Relaxed structures from a DFT study of these cases:
- tricarbonyl(trimethylenemethane)ruthenium adsorbed on a full inhibitor layer of HCOOH (bound by HCOOH → CHO2* + ½ H2; 7.6 per nm²) on bare Ru(0001)
- the reaction Ru(tmm)(CO)3 → Ru(tmm)(CO)2* + CO* (Ru(tmm)(CO)3 = tricarbonyl(trimethylenemethane)ruthenium) at a full inhibitor layer of HCOOH (bound by HCOOH → CHO2* + ½ H2; 7.6 per nm²) on bare Ru(0001)
- the reaction [CHO2]* + Ru(tmm)(CO)3 → [CHO2]Ru(tmm)(CO)2* + CO (Ru(tmm)(CO)3 = tricarbonyl(trimethylenemethane)ruthenium) at a full inhibitor layer of HCOOH (bound by HCOOH → CHO2* + ½ H2; 7.6 per nm²) on bare Ru(0001)
- the reaction Ru(tmm)(CO)3 → C7H5O3Ru* + H* (by C-H scission; Ru(tmm)(CO)3 = tricarbonyl(trimethylenemethane)ruthenium) at a full inhibitor layer of HCOOH (bound by HCOOH → CHO2* + ½ H2; 7.6 per nm²) on bare Ru(0001)
- tricarbonyl(trimethylenemethane)ruthenium adsorbed on a full inhibitor layer of HCOOH (bound by HCOOH → CHO2* + ½ H2; 7.6 per nm²), less one molecule per cell, on bare Ru(0001)
- the reaction Ru(tmm)(CO)3 → Ru(tmm)(CO)2* + CO* (Ru(tmm)(CO)3 = tricarbonyl(trimethylenemethane)ruthenium) at a full inhibitor layer of HCOOH (bound by HCOOH → CHO2* + ½ H2; 7.6 per nm²), less one molecule per cell, on bare Ru(0001)
- the reaction Ru(tmm)(CO)3 → C7H5O3Ru* + H* (by C-H scission; Ru(tmm)(CO)3 = tricarbonyl(trimethylenemethane)ruthenium) at a full inhibitor layer of HCOOH (bound by HCOOH → CHO2* + ½ H2; 7.6 per nm²), less one molecule per cell, on bare Ru(0001)
- the reaction [CHO2]* + Ru(tmm)(CO)3 → [CHO2]Ru(tmm)(CO)2* + CO (Ru(tmm)(CO)3 = tricarbonyl(trimethylenemethane)ruthenium) at a full inhibitor layer of HCOOH (bound by HCOOH → CHO2* + ½ H2; 7.6 per nm²), less one molecule per cell, on bare Ru(0001)

They can include metastable forms and reference structures, such as a clean host or a free molecule. Learned potentials proposed many of the starting structures, and made any amorphous part.

A slab (C12H12O24Ru100), relaxed in r2SCAN+rVV10 with the first 50 atoms held:
148
Lattice="13.485 0 0 -6.7425 11.6784 0 0 0 25" pbc="T T F"
Ru 0 1.557 6
Ru 2.697 1.557 6
Ru 5.394 1.557 6
Ru 8.091 1.557 6
Ru 10.788 1.557 6
Ru -1.349 3.893 6
Ru 1.348 3.893 6
Ru 4.045 3.893 6
Ru 6.742 3.893 6
Ru 9.439 3.893 6
Ru -2.697 6.229 6
Ru 0 6.229 6
Ru 2.697 6.229 6
Ru 5.394 6.229 6
Ru 8.091 6.229 6
Ru -4.046 8.564 6
Ru -1.349 8.564 6
Ru 1.348 8.564 6
Ru 4.045 8.564 6
Ru 6.742 8.564 6
Ru -5.394 10.9 6
Ru -2.697 10.9 6
Ru 0 10.9 6
Ru 2.697 10.9 6
Ru 5.394 10.9 6
Ru 1.348 0.779 8.126
Ru 4.045 0.779 8.126
Ru 6.742 0.779 8.126
Ru 9.439 0.779 8.126
Ru 12.136 0.779 8.126
Ru 0 3.114 8.126
Ru 2.697 3.114 8.126
Ru 5.394 3.114 8.126
Ru 8.091 3.114 8.126
Ru 10.788 3.114 8.126
Ru -1.349 5.45 8.126
Ru 1.348 5.45 8.126
Ru 4.045 5.45 8.126
Ru 6.742 5.45 8.126
Ru 9.439 5.45 8.126
Ru -2.697 7.786 8.126
Ru 0 7.786 8.126
Ru 2.697 7.786 8.126
Ru 5.394 7.786 8.126
Ru 8.091 7.786 8.126
Ru -4.046 10.121 8.126
Ru -1.349 10.121 8.126
Ru 1.348 10.121 8.126
Ru 4.045 10.121 8.126
Ru 6.742 10.121 8.126
Ru -2.696 6.224 10.243
Ru 0.007 6.227 10.239
Ru 5.4 6.224 10.244
Ru 1.342 8.567 10.247
Ru 4.041 8.569 10.247
Ru 0.006 1.562 10.256
Ru 2.701 1.557 10.256
Ru 5.39 1.554 10.258
Ru 8.091 1.561 10.256
Ru 10.792 1.565 10.255
Ru -1.347 3.891 10.257
Ru 1.349 3.896 10.265
Ru 4.048 3.885 10.251
Ru 6.741 3.887 10.257
Ru 9.439 3.891 10.259
Ru 2.704 6.227 10.251
Ru 8.093 6.228 10.254
Ru -4.054 8.565 10.25
Ru -1.342 8.565 10.251
Ru 6.732 8.563 10.25
Ru -5.396 10.9 10.256
Ru -2.701 10.897 10.264
Ru -0.001 10.892 10.262
Ru 2.69 10.908 10.251
Ru 5.39 10.906 10.255
Ru 1.346 0.743 12.298
Ru 6.781 0.747 12.299
Ru 4.052 0.758 12.3
Ru 9.477 0.803 12.294
Ru 12.122 0.803 12.289
Ru 0.022 3.124 12.308
Ru 2.683 3.094 12.305
Ru 5.409 3.099 12.304
Ru 8.067 3.116 12.302
Ru 10.796 3.159 12.301
Ru 4.056 5.444 12.282
Ru 9.465 5.441 12.293
Ru -1.3 5.496 12.281
Ru 1.407 5.478 12.292
Ru 6.748 5.468 12.285
Ru -0.013 7.747 12.303
Ru -2.73 7.797 12.272
Ru 2.681 7.79 12.25
Ru 5.342 7.803 12.286
Ru 8.049 7.765 12.289
Ru -4.057 10.082 12.296
Ru -1.36 10.129 12.311
Ru 1.342 10.112 12.293
Ru 4.031 10.105 12.286
Ru 6.739 10.134 12.288
O -0.678 6.607 13.98
O 6.773 5.638 14.347
O -2.907 7.893 14.337
O 1.31 10.223 14.349
O 1.243 0.513 14.361
O 4.133 0.61 14.357
O 7.035 0.552 14.368
O 9.708 0.847 14.361
O 11.951 0.861 14.356
O 2.468 3.014 14.365
O 5.608 3.069 14.354
O 7.862 3.127 14.366
O 0.217 3.171 14.376
O 10.78 3.41 14.375
O 9.614 5.328 14.373
O 3.971 5.484 14.351
O 1.74 5.723 14.371
O 7.863 7.596 14.355
O 5.105 7.947 14.365
O -4.067 9.811 14.366
O 4.032 9.918 14.363
O -1.498 10.326 14.38
O 6.793 10.284 14.357
C 10.831 0.853 14.92
C 1.341 3.041 14.923
C 6.729 3.09 14.916
C 10.181 4.36 14.934
C 2.868 5.625 14.923
C 7.302 6.623 14.913
C -3.515 8.819 14.912
C 4.588 8.944 14.926
C -6.106 11.244 14.917
C 0.849 11.24 14.916
C -2.053 11.322 14.922
C -0.646 6.632 15.298
H -1.071 5.704 15.723
H 10.833 0.855 16.018
H 1.343 2.969 16.019
H 6.721 3.077 16.014
H 10.167 4.351 16.033
H 2.88 5.68 16.02
H 7.272 6.635 16.01
O -0.205 7.531 15.966
H -3.552 8.776 16.009
H 4.601 8.952 16.024
H -6.123 11.255 16.015
H -2.05 11.338 16.021
H 0.914 11.258 16.011

A slab (C19H18O27Ru101), relaxed in r2SCAN+rVV10 with the first 50 atoms held:
165
Lattice="13.485 0 0 -6.7425 11.6784 0 0 0 27.5" pbc="T T F"
Ru 0 1.557 6
Ru 2.697 1.557 6
Ru 5.394 1.557 6
Ru 8.091 1.557 6
Ru 10.788 1.557 6
Ru -1.349 3.893 6
Ru 1.348 3.893 6
Ru 4.045 3.893 6
Ru 6.742 3.893 6
Ru 9.439 3.893 6
Ru -2.697 6.229 6
Ru 0 6.229 6
Ru 2.697 6.229 6
Ru 5.394 6.229 6
Ru 8.091 6.229 6
Ru -4.046 8.564 6
Ru -1.349 8.564 6
Ru 1.348 8.564 6
Ru 4.045 8.564 6
Ru 6.742 8.564 6
Ru -5.394 10.9 6
Ru -2.697 10.9 6
Ru 0 10.9 6
Ru 2.697 10.9 6
Ru 5.394 10.9 6
Ru 1.348 0.779 8.126
Ru 4.045 0.779 8.126
Ru 6.742 0.779 8.126
Ru 9.439 0.779 8.126
Ru 12.136 0.779 8.126
Ru 0 3.114 8.126
Ru 2.697 3.114 8.126
Ru 5.394 3.114 8.126
Ru 8.091 3.114 8.126
Ru 10.788 3.114 8.126
Ru -1.349 5.45 8.126
Ru 1.348 5.45 8.126
Ru 4.045 5.45 8.126
Ru 6.742 5.45 8.126
Ru 9.439 5.45 8.126
Ru -2.697 7.786 8.126
Ru 0 7.786 8.126
Ru 2.697 7.786 8.126
Ru 5.394 7.786 8.126
Ru 8.091 7.786 8.126
Ru -4.046 10.121 8.126
Ru -1.349 10.121 8.126
Ru 1.348 10.121 8.126
Ru 4.045 10.121 8.126
Ru 6.742 10.121 8.126
Ru 5.39 1.561 10.245
Ru 5.4 6.223 10.244
Ru 1.35 8.566 10.242
Ru -2.708 10.903 10.244
Ru 0.004 1.56 10.259
Ru 2.697 1.559 10.253
Ru 8.094 1.561 10.253
Ru 10.793 1.562 10.257
Ru -1.346 3.89 10.256
Ru 1.347 3.897 10.267
Ru 4.046 3.889 10.251
Ru 6.74 3.889 10.256
Ru 9.442 3.892 10.259
Ru -2.691 6.226 10.255
Ru 0.005 6.228 10.26
Ru 2.702 6.224 10.254
Ru 8.094 6.227 10.256
Ru -4.05 8.559 10.25
Ru -1.344 8.564 10.263
Ru 4.043 8.568 10.252
Ru 6.738 8.562 10.254
Ru -5.396 10.898 10.254
Ru 0.004 10.895 10.252
Ru 2.691 10.907 10.254
Ru 5.391 10.903 10.259
Ru 1.35 0.737 12.298
Ru 4.056 0.749 12.274
Ru 6.771 0.748 12.277
Ru 9.469 0.794 12.297
Ru 12.118 0.794 12.299
Ru 0.022 3.114 12.309
Ru 2.684 3.089 12.305
Ru 5.403 3.098 12.299
Ru 8.062 3.115 12.302
Ru 10.788 3.148 12.301
Ru 4.054 5.446 12.283
Ru 9.465 5.436 12.298
Ru -1.306 5.474 12.3
Ru 1.403 5.473 12.306
Ru 6.749 5.47 12.289
Ru -2.712 7.797 12.291
Ru 0.007 7.786 12.293
Ru 2.688 7.791 12.252
Ru 5.352 7.8 12.286
Ru 8.066 7.763 12.295
Ru -4.043 10.075 12.285
Ru -1.371 10.136 12.267
Ru 1.336 10.119 12.296
Ru 4.031 10.099 12.29
Ru 6.745 10.131 12.293
O 4.41 0.096 14.166
O 6.931 0.545 14.341
O 5.582 3.062 14.35
O 3.966 5.477 14.344
O 6.79 5.656 14.346
O 1.287 0.496 14.365
O 9.673 0.806 14.357
O 11.919 0.833 14.362
O 2.471 2.99 14.369
O 0.22 3.109 14.37
O 7.833 3.112 14.361
O 10.724 3.364 14.356
O 9.589 5.3 14.364
O -1.117 5.681 14.358
O 1.731 5.665 14.388
O 7.926 7.592 14.358
O -0.071 7.676 14.355
O 5.147 7.948 14.36
O -2.772 7.96 14.364
O -3.976 9.845 14.358
O 4.012 9.884 14.368
O 1.164 10.206 14.363
O 6.825 10.277 14.364
C 10.794 0.824 14.923
C 1.336 2.999 14.928
C 6.706 3.085 14.918
C 10.165 4.334 14.924
C 2.866 5.558 14.933
C 7.345 6.627 14.915
C -0.608 6.684 14.916
C -3.375 8.907 14.93
C 4.619 8.936 14.927
C -6.062 11.227 14.927
C 0.68 11.226 14.921
C 4.289 0.576 15.338
H 3.829 1.565 15.43
H 10.788 0.834 16.019
H 1.339 2.928 16.023
H 6.697 3.079 16.014
H 10.18 4.335 16.02
H 2.891 5.536 16.029
H 7.321 6.631 16.011
H -0.627 6.694 16.013
H -3.359 8.923 16.026
H 4.669 8.96 16.023
H -6.062 11.232 16.024
H 0.659 11.235 16.017
O -2.058 11.619 16.332
O 2.158 8.137 16.732
C 1.182 8.67 16.925
O 3.532 3.594 17.726
C 4.038 2.563 17.871
C 6.602 1.471 18.146
O 7.706 1.819 18.156
Ru 4.819 0.907 18.275
H -4.065 10.723 18.455
H -1.785 9.784 18.684
C -3.758 11.56 19.075
C -1.531 10.632 19.311
H 2.197 0.541 19.418
H -0.583 10.578 19.832
C -2.575 11.43 19.862
C 4.623 0.993 20.439
H 3.882 1.697 20.797
H 5.562 0.994 20.981

A slab (C18H18O26Ru101), relaxed in r2SCAN+rVV10 with the first 50 atoms held:
163
Lattice="13.485 0 0 -6.7425 11.6784 0 0 0 27.5" pbc="T T F"
Ru 0 1.557 6
Ru 2.697 1.557 6
Ru 5.394 1.557 6
Ru 8.091 1.557 6
Ru 10.788 1.557 6
Ru -1.349 3.893 6
Ru 1.348 3.893 6
Ru 4.045 3.893 6
Ru 6.742 3.893 6
Ru 9.439 3.893 6
Ru -2.697 6.229 6
Ru 0 6.229 6
Ru 2.697 6.229 6
Ru 5.394 6.229 6
Ru 8.091 6.229 6
Ru -4.046 8.564 6
Ru -1.349 8.564 6
Ru 1.348 8.564 6
Ru 4.045 8.564 6
Ru 6.742 8.564 6
Ru -5.394 10.9 6
Ru -2.697 10.9 6
Ru 0 10.9 6
Ru 2.697 10.9 6
Ru 5.394 10.9 6
Ru 1.348 0.779 8.126
Ru 4.045 0.779 8.126
Ru 6.742 0.779 8.126
Ru 9.439 0.779 8.126
Ru 12.136 0.779 8.126
Ru 0 3.114 8.126
Ru 2.697 3.114 8.126
Ru 5.394 3.114 8.126
Ru 8.091 3.114 8.126
Ru 10.788 3.114 8.126
Ru -1.349 5.45 8.126
Ru 1.348 5.45 8.126
Ru 4.045 5.45 8.126
Ru 6.742 5.45 8.126
Ru 9.439 5.45 8.126
Ru -2.697 7.786 8.126
Ru 0 7.786 8.126
Ru 2.697 7.786 8.126
Ru 5.394 7.786 8.126
Ru 8.091 7.786 8.126
Ru -4.046 10.121 8.126
Ru -1.349 10.121 8.126
Ru 1.348 10.121 8.126
Ru 4.045 10.121 8.126
Ru 6.742 10.121 8.126
Ru 5.39 1.561 10.247
Ru 5.4 6.223 10.245
Ru 1.35 8.566 10.24
Ru -2.708 10.903 10.245
Ru 0.005 1.56 10.259
Ru 2.697 1.559 10.254
Ru 8.093 1.561 10.254
Ru 10.793 1.562 10.257
Ru -1.346 3.891 10.257
Ru 1.347 3.897 10.266
Ru 4.046 3.888 10.252
Ru 6.74 3.889 10.257
Ru 9.441 3.892 10.26
Ru -2.691 6.226 10.256
Ru 0.004 6.228 10.259
Ru 2.702 6.224 10.253
Ru 8.094 6.227 10.256
Ru -4.05 8.56 10.25
Ru -1.344 8.564 10.262
Ru 4.044 8.568 10.251
Ru 6.738 8.562 10.254
Ru -5.396 10.898 10.255
Ru 0.003 10.896 10.252
Ru 2.691 10.908 10.253
Ru 5.392 10.904 10.258
Ru 2.688 7.79 12.249
Ru 1.35 0.737 12.299
Ru 4.056 0.748 12.277
Ru 6.771 0.746 12.282
Ru 9.468 0.795 12.297
Ru 12.117 0.794 12.298
Ru 0.021 3.115 12.309
Ru 2.683 3.091 12.305
Ru 5.404 3.099 12.301
Ru 8.062 3.114 12.303
Ru 10.788 3.149 12.301
Ru 4.054 5.446 12.284
Ru 9.465 5.436 12.298
Ru -1.305 5.475 12.303
Ru 1.403 5.473 12.304
Ru 6.749 5.47 12.29
Ru -2.712 7.798 12.291
Ru 0.007 7.787 12.291
Ru 5.352 7.801 12.287
Ru 8.066 7.764 12.294
Ru -4.043 10.077 12.286
Ru -1.37 10.134 12.267
Ru 1.336 10.12 12.293
Ru 4.032 10.101 12.288
Ru 6.744 10.131 12.293
O 4.398 0.106 14.175
O 6.93 0.532 14.348
O 3.964 5.482 14.346
O 6.791 5.658 14.347
O -0.066 7.685 14.35
O 1.283 0.497 14.366
O 9.671 0.809 14.355
O 11.917 0.833 14.363
O 2.469 2.996 14.368
O 0.218 3.111 14.37
O 5.582 3.065 14.351
O 7.833 3.111 14.363
O 10.726 3.366 14.357
O 9.59 5.302 14.365
O -1.111 5.69 14.362
O 1.729 5.67 14.383
O 7.924 7.595 14.357
O 5.136 7.948 14.363
O -2.772 7.964 14.364
O -3.978 9.847 14.358
O 4.006 9.887 14.363
O 1.177 10.197 14.355
O 6.821 10.277 14.364
C 10.792 0.824 14.922
C 1.335 3.004 14.927
C 6.705 3.087 14.92
C 10.167 4.336 14.924
C 2.863 5.578 14.931
C 7.346 6.629 14.915
C -0.596 6.694 14.915
C -3.377 8.91 14.93
C 4.592 8.929 14.927
C -6.067 11.228 14.926
C 0.692 11.212 14.92
C 4.278 0.603 15.34
H 3.839 1.603 15.414
H 10.784 0.832 16.019
H 1.338 2.933 16.023
H 6.694 3.083 16.015
H 10.182 4.337 16.021
H 2.887 5.583 16.028
H 7.327 6.635 16.011
H -0.604 6.705 16.012
H -3.362 8.925 16.026
H 4.608 8.939 16.024
H -6.07 11.233 16.023
H 0.687 11.22 16.017
O -2.092 11.652 16.346
O 3.847 3.776 17.603
C 4.242 2.702 17.784
C 6.68 1.385 18.12
O 7.81 1.636 18.122
Ru 4.852 0.995 18.259
H -4.203 11.037 18.499
H -2.033 9.893 18.807
C 2.921 0.19 19.084
H 2.199 0.939 19.386
C -1.697 10.741 19.392
H -0.764 10.62 19.928
C -2.663 11.664 19.891
C 4.651 1.205 20.412
H 3.978 1.993 20.729
H 5.581 1.141 20.964

A slab (C18H17O25Ru101), relaxed in r2SCAN+rVV10 with the first 50 atoms held:
161
Lattice="13.485 0 0 -6.7425 11.6784 0 0 0 27.5" pbc="T T F"
Ru 0 1.557 6
Ru 2.697 1.557 6
Ru 5.394 1.557 6
Ru 8.091 1.557 6
Ru 10.788 1.557 6
Ru -1.349 3.893 6
Ru 1.348 3.893 6
Ru 4.045 3.893 6
Ru 6.742 3.893 6
Ru 9.439 3.893 6
Ru -2.697 6.229 6
Ru 0 6.229 6
Ru 2.697 6.229 6
Ru 5.394 6.229 6
Ru 8.091 6.229 6
Ru -4.046 8.564 6
Ru -1.349 8.564 6
Ru 1.348 8.564 6
Ru 4.045 8.564 6
Ru 6.742 8.564 6
Ru -5.394 10.9 6
Ru -2.697 10.9 6
Ru 0 10.9 6
Ru 2.697 10.9 6
Ru 5.394 10.9 6
Ru 1.348 0.779 8.126
Ru 4.045 0.779 8.126
Ru 6.742 0.779 8.126
Ru 9.439 0.779 8.126
Ru 12.136 0.779 8.126
Ru 0 3.114 8.126
Ru 2.697 3.114 8.126
Ru 5.394 3.114 8.126
Ru 8.091 3.114 8.126
Ru 10.788 3.114 8.126
Ru -1.349 5.45 8.126
Ru 1.348 5.45 8.126
Ru 4.045 5.45 8.126
Ru 6.742 5.45 8.126
Ru 9.439 5.45 8.126
Ru -2.697 7.786 8.126
Ru 0 7.786 8.126
Ru 2.697 7.786 8.126
Ru 5.394 7.786 8.126
Ru 8.091 7.786 8.126
Ru -4.046 10.121 8.126
Ru -1.349 10.121 8.126
Ru 1.348 10.121 8.126
Ru 4.045 10.121 8.126
Ru 6.742 10.121 8.126
Ru -0.001 6.233 10.246
Ru -1.35 8.562 10.245
Ru 1.355 8.567 10.243
Ru 0.005 1.557 10.259
Ru 2.701 1.559 10.263
Ru 5.395 1.559 10.265
Ru 8.085 1.559 10.262
Ru 10.789 1.562 10.257
Ru -1.352 3.888 10.252
Ru 1.348 3.884 10.254
Ru 4.05 3.885 10.252
Ru 6.74 3.892 10.263
Ru 9.437 3.89 10.261
Ru -2.695 6.227 10.256
Ru 2.705 6.228 10.252
Ru 5.396 6.223 10.255
Ru 8.093 6.232 10.258
Ru -4.049 8.566 10.255
Ru 4.037 8.564 10.257
Ru 6.742 8.565 10.255
Ru -5.388 10.901 10.259
Ru -2.699 10.903 10.253
Ru 0.005 10.898 10.252
Ru 2.696 10.906 10.253
Ru 5.395 10.901 10.257
Ru 1.353 5.448 12.237
Ru -1.342 10.116 12.245
Ru 6.75 0.728 12.308
Ru 1.347 0.755 12.302
Ru 4.055 0.771 12.305
Ru 9.462 0.792 12.299
Ru 12.111 0.792 12.296
Ru 0.013 3.118 12.297
Ru 2.675 3.124 12.304
Ru 5.409 3.114 12.307
Ru 8.062 3.109 12.305
Ru 10.783 3.147 12.299
Ru 4.04 5.445 12.291
Ru 9.461 5.438 12.296
Ru -1.305 5.474 12.291
Ru 6.753 5.481 12.298
Ru 2.68 7.743 12.296
Ru -2.709 7.801 12.291
Ru -0.002 7.789 12.283
Ru 5.372 7.814 12.293
Ru 8.078 7.776 12.297
Ru -4.011 10.105 12.299
Ru 1.345 10.116 12.283
Ru 4.043 10.102 12.289
Ru 6.767 10.139 12.291
O 1.234 10.168 14.345
O 6.784 0.403 14.409
O 1.263 0.567 14.381
O 9.654 0.805 14.369
O 11.904 0.841 14.363
O 5.593 3.127 14.37
O 7.845 3.087 14.378
O 0.193 3.195 14.367
O 2.448 3.178 14.385
O 10.73 3.363 14.361
O 9.607 5.308 14.37
O 3.88 5.53 14.361
O -1.051 5.656 14.37
O 6.817 5.695 14.367
O 2.593 7.38 14.363
O 7.983 7.618 14.365
O -0.079 7.685 14.361
O -2.771 7.968 14.38
O 5.279 8.033 14.373
O 4.093 9.938 14.361
O -3.791 9.968 14.392
O 6.892 10.293 14.359
O 4.049 0.828 14.504
C 10.781 0.824 14.924
C 6.718 3.127 14.929
C 1.313 3.169 14.93
C 10.184 4.34 14.925
C 3.222 6.438 14.918
C -0.586 6.686 14.922
C 7.392 6.661 14.924
C -3.296 8.955 14.946
C 4.719 9.012 14.926
C 0.674 11.122 14.929
C -6.058 11.273 14.929
C 4.032 1.084 15.62
H 10.786 0.826 16.022
H 1.301 3.158 16.029
H 6.709 3.159 16.026
H 10.213 4.35 16.022
H 3.179 6.406 16.014
H -0.609 6.7 16.021
H 7.378 6.669 16.022
H -3.307 8.945 16.046
H 4.763 9.046 16.023
H 0.725 11.099 16.026
H -6.095 11.275 16.024
H 6.784 0.877 17.187
O 3.954 4.456 17.344
C 3.935 3.313 17.371
H -1.432 10.553 17.381
Ru 4.002 1.408 17.51
C 2.136 1.136 17.772
O 1.027 0.989 18.024
C 6.194 1.331 17.97
C -1.986 11.074 18.153
H 6.585 2.254 18.383
H -2.707 10.483 18.705
C 5.366 0.515 18.802
C 4.514 1.246 19.688
H 4.883 2.165 20.125
H 3.777 0.705 20.269

A slab (C18H17O25Ru101), relaxed in r2SCAN+rVV10 with the first 50 atoms held:
161
Lattice="13.485 0 0 -6.7425 11.6784 0 0 0 27.5" pbc="T T F"
Ru 0 1.557 6
Ru 2.697 1.557 6
Ru 5.394 1.557 6
Ru 8.091 1.557 6
Ru 10.788 1.557 6
Ru -1.349 3.893 6
Ru 1.348 3.893 6
Ru 4.045 3.893 6
Ru 6.742 3.893 6
Ru 9.439 3.893 6
Ru -2.697 6.229 6
Ru 0 6.229 6
Ru 2.697 6.229 6
Ru 5.394 6.229 6
Ru 8.091 6.229 6
Ru -4.046 8.564 6
Ru -1.349 8.564 6
Ru 1.348 8.564 6
Ru 4.045 8.564 6
Ru 6.742 8.564 6
Ru -5.394 10.9 6
Ru -2.697 10.9 6
Ru 0 10.9 6
Ru 2.697 10.9 6
Ru 5.394 10.9 6
Ru 1.348 0.779 8.126
Ru 4.045 0.779 8.126
Ru 6.742 0.779 8.126
Ru 9.439 0.779 8.126
Ru 12.136 0.779 8.126
Ru 0 3.114 8.126
Ru 2.697 3.114 8.126
Ru 5.394 3.114 8.126
Ru 8.091 3.114 8.126
Ru 10.788 3.114 8.126
Ru -1.349 5.45 8.126
Ru 1.348 5.45 8.126
Ru 4.045 5.45 8.126
Ru 6.742 5.45 8.126
Ru 9.439 5.45 8.126
Ru -2.697 7.786 8.126
Ru 0 7.786 8.126
Ru 2.697 7.786 8.126
Ru 5.394 7.786 8.126
Ru 8.091 7.786 8.126
Ru -4.046 10.121 8.126
Ru -1.349 10.121 8.126
Ru 1.348 10.121 8.126
Ru 4.045 10.121 8.126
Ru 6.742 10.121 8.126
Ru 5.401 6.223 10.246
Ru -1.348 8.561 10.246
Ru 1.351 8.563 10.234
Ru 4.044 8.568 10.248
Ru 0.003 10.899 10.249
Ru 2.696 10.909 10.249
Ru 0.006 1.559 10.261
Ru 2.699 1.556 10.265
Ru 5.392 1.558 10.264
Ru 8.084 1.558 10.262
Ru 10.789 1.563 10.257
Ru -1.348 3.891 10.257
Ru 1.347 3.894 10.266
Ru 4.046 3.885 10.255
Ru 6.739 3.89 10.261
Ru 9.438 3.89 10.261
Ru -2.693 6.226 10.256
Ru 0.003 6.228 10.255
Ru 2.704 6.223 10.251
Ru 8.095 6.229 10.257
Ru -4.05 8.566 10.254
Ru 6.74 8.562 10.253
Ru -5.39 10.899 10.258
Ru -2.7 10.902 10.255
Ru 5.394 10.904 10.256
Ru 2.688 7.79 12.243
Ru -1.343 10.113 12.247
Ru 1.34 0.741 12.304
Ru 6.746 0.727 12.307
Ru 4.052 0.767 12.307
Ru 9.46 0.792 12.298
Ru 12.111 0.795 12.297
Ru 0.015 3.119 12.305
Ru 2.674 3.101 12.311
Ru 5.406 3.109 12.306
Ru 8.061 3.107 12.306
Ru 10.783 3.147 12.301
Ru 4.054 5.446 12.284
Ru 9.463 5.436 12.298
Ru -1.308 5.477 12.3
Ru 1.397 5.477 12.294
Ru 6.754 5.477 12.294
Ru -2.715 7.802 12.29
Ru -0.002 7.792 12.284
Ru 5.354 7.801 12.285
Ru 8.072 7.774 12.294
Ru -4.017 10.102 12.298
Ru 1.342 10.113 12.274
Ru 4.037 10.101 12.285
Ru 6.754 10.129 12.287
O 1.238 10.154 14.338
O 6.794 0.391 14.411
O 1.236 0.512 14.381
O 9.644 0.8 14.369
O 11.893 0.821 14.366
O 2.443 3.034 14.392
O 0.189 3.133 14.37
O 5.585 3.111 14.371
O 7.838 3.082 14.38
O 10.725 3.363 14.364
O 9.591 5.302 14.37
O 3.948 5.513 14.356
O -1.115 5.698 14.365
O 1.71 5.714 14.37
O 6.813 5.68 14.358
O 7.942 7.624 14.364
O -0.095 7.709 14.358
O 5.148 7.949 14.366
O -2.797 7.965 14.378
O 4.02 9.889 14.367
O -3.82 9.962 14.391
O 6.84 10.251 14.355
O 4.06 0.788 14.508
C 10.77 0.811 14.926
C 1.303 3.044 14.933
C 6.71 3.124 14.93
C 10.175 4.34 14.926
C 2.844 5.655 14.922
C -0.611 6.706 14.917
C 7.365 6.657 14.919
C -3.325 8.948 14.945
C 4.61 8.933 14.927
C 0.691 11.114 14.926
C -6.103 11.228 14.926
C 4.051 0.994 15.634
H 10.773 0.811 16.024
H 1.289 2.989 16.032
H 6.7 3.168 16.027
H 10.206 4.352 16.023
H 2.857 5.745 16.015
H -0.617 6.711 16.016
H 7.342 6.666 16.017
H -3.342 8.936 16.045
H 4.634 8.947 16.026
H 0.763 11.095 16.022
H -6.151 11.235 16.02
H 6.855 0.93 17.063
H -1.204 10.464 17.164
Ru 4.064 1.2 17.546
C 3.864 3.096 17.576
O 3.811 4.237 17.652
C 2.235 0.772 17.867
C 6.272 1.264 17.909
C -1.75 10.887 17.999
O 1.154 0.53 18.163
H 6.606 2.18 18.381
H -2.398 10.206 18.537
C 5.551 0.321 18.705
C 4.686 0.913 19.68
H 4.022 0.271 20.245
H 5.004 1.822 20.174
